Relaxed structures from a DFT study of the aqueous cleavage of the Si-O bond of Si(OH)2F-OSiH3 (a cluster model of SiO2) by HCl; 3 further explicit waters, its parts already together

They can include metastable forms and fragments. Learned potentials proposed many of the starting structures.

The reactants' complex (1 Cl, 1 F, 12 H, 6 O and 2 Si atoms, singlet), relaxed in B3LYP-D4 in a continuum of water:
22
pbc="F F F"
O 0.748 -0.029 -2.189
Si -0.782 0.049 -1.669
O -1.149 -1.077 -0.557
F -1.685 -0.177 -2.98
O -1.215 1.487 -1.094
Si -0.993 2.883 -0.249
Cl 2.827 -1.13 -0.198
O 0.407 -3.169 -0.288
O -0.932 -0.215 1.992
O 1.436 0.392 1.965
H 1.46 -0.34 -1.573
H 1.505 1.341 1.75
H -1.064 4.023 -1.191
H 0.333 2.859 0.416
H -2.064 2.995 0.766
H 1.266 -2.689 -0.246
H 0.48 -3.749 -1.063
H -0.615 -1.932 -0.518
H -1.101 -0.932 2.626
H 0.361 0.11 1.986
H -1.129 -0.584 1.091
H 1.906 -0.116 1.223

The products' complex (1 Cl, 1 F, 12 H, 6 O and 2 Si atoms, singlet), relaxed in B3LYP-D4 in a continuum of water:
22
pbc="F F F"
O 2.233 1.061 0.079
Si 2.44 -0.476 -0.338
O 1.722 -1.587 0.572
F 4.014 -0.763 -0.238
O -1.456 -0.164 -0.806
Si -1.777 -1.062 -2.16
Cl 1.972 -0.758 -2.331
O -0.662 -1.072 1.578
O -0.567 1.422 2.572
O -0.177 2.095 -0.1
H 1.338 1.506 -0.017
H 0.821 -1.426 0.98
H -1.032 -2.343 -2.132
H -3.23 -1.357 -2.255
H -1.371 -0.249 -3.328
H -0.716 1.368 -0.504
H -1.27 -0.61 0.063
H -1.117 -1.719 2.139
H 0.236 1.617 3.078
H -0.64 -0.21 2.078
H -0.421 1.832 1.69
H -0.342 2.895 -0.621

An intermediate (1 Cl, 1 F, 12 H, 6 O and 2 Si atoms, singlet), relaxed in B3LYP-D4 in a continuum of water:
22
pbc="F F F"
O -0.383 -0.483 0.87
Si -1.185 0.524 -0.143
O -1.309 2.152 0.085
F -1.753 -0.147 -1.508
O 0.384 0.9 -1.038
Si 1.224 2.375 -1.088
Cl -3.217 0.17 0.852
O 1.555 -2.323 0.168
O -1.511 -1.854 2.887
O 1.5 -1.009 -2.153
H -0.872 -0.943 1.603
H -2.074 2.464 0.59
H 2.479 2.039 -1.795
H 1.51 2.831 0.286
H 0.457 3.375 -1.853
H -2.408 -1.516 3.042
H 0.908 -1.664 0.512
H 2.369 -2.17 0.672
H -1.043 -1.705 3.724
H 0.841 0.076 -1.554
H 0.919 -1.465 -2.783
H 1.61 -1.629 -1.377

An intermediate (1 Cl, 1 F, 12 H, 6 O and 2 Si atoms, singlet), relaxed in B3LYP-D4 in a continuum of water:
22
pbc="F F F"
O 0.191 -1.074 3.256
Si -0.308 -0.638 1.745
O -1.782 0.088 1.475
F 0.465 0.887 1.806
O 0.55 -1.116 0.437
Si 0.579 -2.218 -0.784
Cl -1.509 -2.759 1.708
O -1.916 1.796 -0.692
O 0.54 2.304 -0.404
O 2.052 1.246 -2.178
H 0.746 -0.406 3.689
H -1.987 1.161 0.063
H 1.586 -1.712 -1.756
H -0.729 -2.311 -1.471
H 1.013 -3.551 -0.312
H 0.675 1.814 0.45
H -2.13 1.282 -1.487
H -2.518 -0.545 1.446
H -0.464 2.136 -0.632
H 1.128 1.858 -1.122
H 2.037 0.274 -2.158
H 1.778 1.483 -3.08
